Relaxed structures: R-3 BiI3(0001) on C2/m In2Ge2O7(010)

2 cells of BiI3(0001) on 3 of In2Ge2O7(010), with [1-210] along [101]; the film is strained by +0.7% and −2.8% in the plane and +1.2% along its normal. The learned potential PET-MAD placed the film on the substrate, for up to three pairs of terminations. DFT then relaxed up to 6 Å on each side of the interface, with the rest of the substrate held and the rest of the film rigid, and the same atoms of each slab alone.

The interface (12 Bi, 30 Ge, 36 I, 30 In and 105 O atoms), relaxed in r2SCAN+rVV10:
213
Lattice="3.5105 6.5385 0 -11.305 6.5385 0 0 0 56" pbc="T T F"
O 0.713 1.855 7.528
O -7.083 4.686 7.523
O -2.145 4.686 7.523
O -5.653 8.393 7.528
O -0.715 8.393 7.528
O -8.512 11.224 7.523
In -5.653 3.272 7.738
In -0.715 3.272 7.738
In -7.081 9.811 7.738
O -8.835 6.54 8.607
O -3.897 6.54 8.607
O 1.042 6.54 8.607
Ge -7.989 5.064 8.992
Ge -3.05 5.064 8.992
Ge 1.888 5.064 8.992
Ge -9.682 8.016 8.992
Ge -4.744 8.017 8.992
Ge 0.195 8.017 8.992
O -1.941 2.545 9.288
O -4.426 3.999 9.289
O 0.513 3.999 9.289
O -8.307 9.083 9.288
O -3.369 9.083 9.288
O -5.854 10.538 9.289
O 0.666 1.473 10.475
O -7.033 5.066 10.474
O -2.095 5.066 10.474
O -5.701 8.011 10.475
O -0.762 8.011 10.475
O -8.461 11.605 10.474
In -5.653 3.271 10.889
In -0.714 3.271 10.889
In -7.081 9.809 10.889
In -0.001 0.001 11.832
In -6.367 6.539 11.832
In -1.429 6.539 11.832
O -1.387 1.701 12.117
O -4.981 4.838 12.118
O -0.042 4.838 12.118
O -7.754 8.24 12.117
O -2.815 8.24 12.117
O -6.409 11.377 12.118
Ge -2.392 1.733 13.552
O -3.183 3.269 13.552
O 1.755 3.269 13.552
Ge -3.974 4.805 13.552
Ge 0.964 4.805 13.552
O -7.582 5.948 13.552
O -2.644 5.948 13.552
O 2.294 5.948 13.552
O -10.089 7.129 13.552
O -5.151 7.129 13.552
O -0.212 7.129 13.552
Ge -8.759 8.272 13.552
Ge -3.82 8.272 13.552
O -4.611 9.808 13.552
Ge -5.402 11.344 13.552
O -1.421 1.696 15.016
O -4.946 4.842 15.016
O -0.007 4.842 15.016
O -7.787 8.235 15.016
O -2.849 8.235 15.016
O -6.374 11.38 15.016
In 0 0 15.256
In -6.367 6.538 15.256
In -1.428 6.538 15.256
In -5.652 3.269 16.251
In -0.714 3.269 16.251
In -7.08 9.808 16.251
O 0.707 1.573 16.492
O -7.073 4.966 16.492
O -2.135 4.966 16.492
O -5.66 8.111 16.492
O -0.721 8.111 16.492
O -8.501 11.504 16.492
O -1.93 2.679 17.956
O -4.436 3.86 17.956
O 0.502 3.86 17.956
Ge -8.045 5.003 17.956
Ge -3.106 5.003 17.956
Ge 1.832 5.003 17.956
O -8.836 6.538 17.956
O -3.897 6.538 17.956
O 1.041 6.538 17.956
Ge -9.627 8.074 17.956
Ge -4.688 8.074 17.956
Ge 0.25 8.074 17.956
O -8.297 9.217 17.956
O -3.358 9.217 17.956
O -5.864 10.398 17.956
O 0.707 1.573 19.42
O -7.073 4.966 19.42
O -2.135 4.966 19.42
O -5.66 8.111 19.42
O -0.721 8.111 19.42
O -8.501 11.504 19.42
In -5.652 3.269 19.661
In -0.714 3.269 19.661
In -7.08 9.808 19.661
In 0 0 20.656
In -6.367 6.538 20.656
In -1.428 6.538 20.656
O -1.421 1.696 20.896
O -4.946 4.842 20.896
O -0.007 4.842 20.896
O -7.787 8.235 20.896
O -2.849 8.235 20.896
O -6.374 11.38 20.896
Ge -2.392 1.733 22.36
O -3.183 3.269 22.36
O 1.755 3.269 22.36
Ge -3.974 4.805 22.36
Ge 0.964 4.805 22.36
O -7.582 5.948 22.36
O -2.644 5.948 22.36
O 2.294 5.948 22.36
O -10.089 7.129 22.36
O -5.151 7.129 22.36
O -0.212 7.129 22.36
Ge -8.759 8.272 22.36
Ge -3.82 8.272 22.36
O -4.611 9.808 22.36
Ge -5.402 11.344 22.36
O -1.4 1.698 23.802
O -4.969 4.83 23.803
O -0.054 4.838 23.79
O -7.742 8.236 23.789
O -2.828 8.245 23.805
O -6.39 11.38 23.804
In 0 -0.001 24.063
In -6.359 6.529 24.077
In -1.435 6.546 24.08
In -0.743 3.27 25.019
In -7.057 9.804 25.011
In -5.651 3.269 25.057
O -8.522 11.589 25.346
O 0.713 1.467 25.372
O -7.034 5.029 25.41
O -2.136 5.07 25.424
O -5.656 8.001 25.421
O -0.758 8.054 25.405
O 0.487 3.944 26.605
O -8.273 9.103 26.599
O -5.871 10.544 26.645
O -1.911 2.515 26.656
O -4.432 3.987 26.693
O -3.364 9.094 26.694
Ge 1.827 5.069 26.819
Ge -9.631 8.003 26.842
Ge -7.972 5.039 26.899
Ge -3.046 5.065 26.936
Ge -4.741 8.005 26.928
Ge 0.177 8.038 26.899
O 0.916 6.497 27.211
O -8.742 6.558 27.238
O -3.889 6.54 27.361
In -0.678 3.231 28.214
In -7.115 9.838 28.191
O 0.787 1.8 28.313
In -2.139 9.801 28.281
O -8.554 11.3 28.269
O -7.079 4.723 28.386
O -2.081 4.713 28.365
O -5.715 8.35 28.36
O -0.706 8.352 28.386
I -7.717 6.556 30.789
I -0.305 6.439 30.929
I -3.906 8.62 30.858
I -3.99 4.368 31.011
I -7.704 10.854 31.033
I -0.362 2.121 31.109
Bi -8.89 8.541 32.733
Bi -5.1 10.84 32.698
Bi -1.465 8.611 32.767
Bi -1.395 4.392 32.882
I -10.038 6.356 34.536
I -6.424 8.614 34.481
I -6.255 4.251 34.616
I 1.117 4.268 34.565
I -2.573 2.109 34.68
I -2.741 6.505 34.662
I -0.063 2.054 37.962
I -3.876 4.243 37.97
I -7.581 6.391 37.954
I -0.173 6.391 37.954
I -3.96 8.593 37.962
I -7.773 10.782 37.97
Bi -1.37 4.203 39.777
Bi -5.112 6.409 39.794
Bi 2.296 6.409 39.794
Bi -5.267 10.741 39.777
I -2.529 2.021 41.604
I -6.313 4.229 41.625
I 1.094 4.229 41.625
I -10.02 6.367 41.603
I -2.612 6.367 41.603
I -6.427 8.559 41.604
I 0 1.968 44.905
I -3.774 4.165 44.897
I -7.587 6.337 44.911
I -0.179 6.337 44.911
I -3.897 8.506 44.905
I -7.671 10.703 44.897
Bi -5.081 6.304 46.718
Bi 2.327 6.304 46.718
Bi -8.818 8.508 46.719
Bi -1.411 8.508 46.719
I -2.425 1.938 48.53
I -6.243 4.106 48.527
I 1.165 4.106 48.527
I -10.008 6.313 48.535
I -2.6 6.313 48.535
I -6.323 8.476 48.53

The strained slab of R-3 BiI3(0001) alone (12 Bi and 36 I atoms), relaxed in r2SCAN+rVV10:
48
Lattice="3.5105 6.5385 0 -11.305 6.5385 0 0 0 30.72" pbc="T T F"
I -0.158 2.151 6.614
I -3.88 4.32 6.608
I -7.642 6.521 6.615
I -0.236 6.52 6.615
I -4.059 8.689 6.614
I -7.777 10.856 6.607
Bi -1.395 4.321 8.428
Bi -8.963 8.662 8.423
Bi -1.56 8.661 8.422
Bi -5.293 10.861 8.428
I -2.584 2.122 10.242
I -6.301 4.283 10.243
I 1.105 4.285 10.24
I -10.117 6.46 10.239
I -2.713 6.458 10.238
I -6.482 8.665 10.247
I -0.062 2.065 13.54
I -3.875 4.254 13.548
I -7.58 6.402 13.531
I -0.173 6.402 13.531
I -3.96 8.603 13.54
I -7.772 10.793 13.548
Bi -1.369 4.213 15.355
Bi -5.111 6.419 15.372
Bi 2.297 6.419 15.372
Bi -5.267 10.752 15.355
I -2.529 2.032 17.182
I -6.312 4.24 17.203
I 1.095 4.24 17.203
I -10.019 6.377 17.181
I -2.612 6.378 17.181
I -6.426 8.57 17.182
I 0.001 1.978 20.483
I -3.773 4.176 20.474
I -7.586 6.348 20.489
I -0.178 6.348 20.489
I -3.896 8.517 20.483
I -7.67 10.714 20.474
Bi -5.08 6.314 22.297
Bi 2.328 6.314 22.297
Bi -8.818 8.519 22.297
Bi -1.41 8.519 22.297
I -2.425 1.949 24.108
I -6.242 4.117 24.105
I 1.165 4.117 24.105
I -10.007 6.324 24.113
I -2.599 6.324 24.113
I -6.322 8.487 24.108
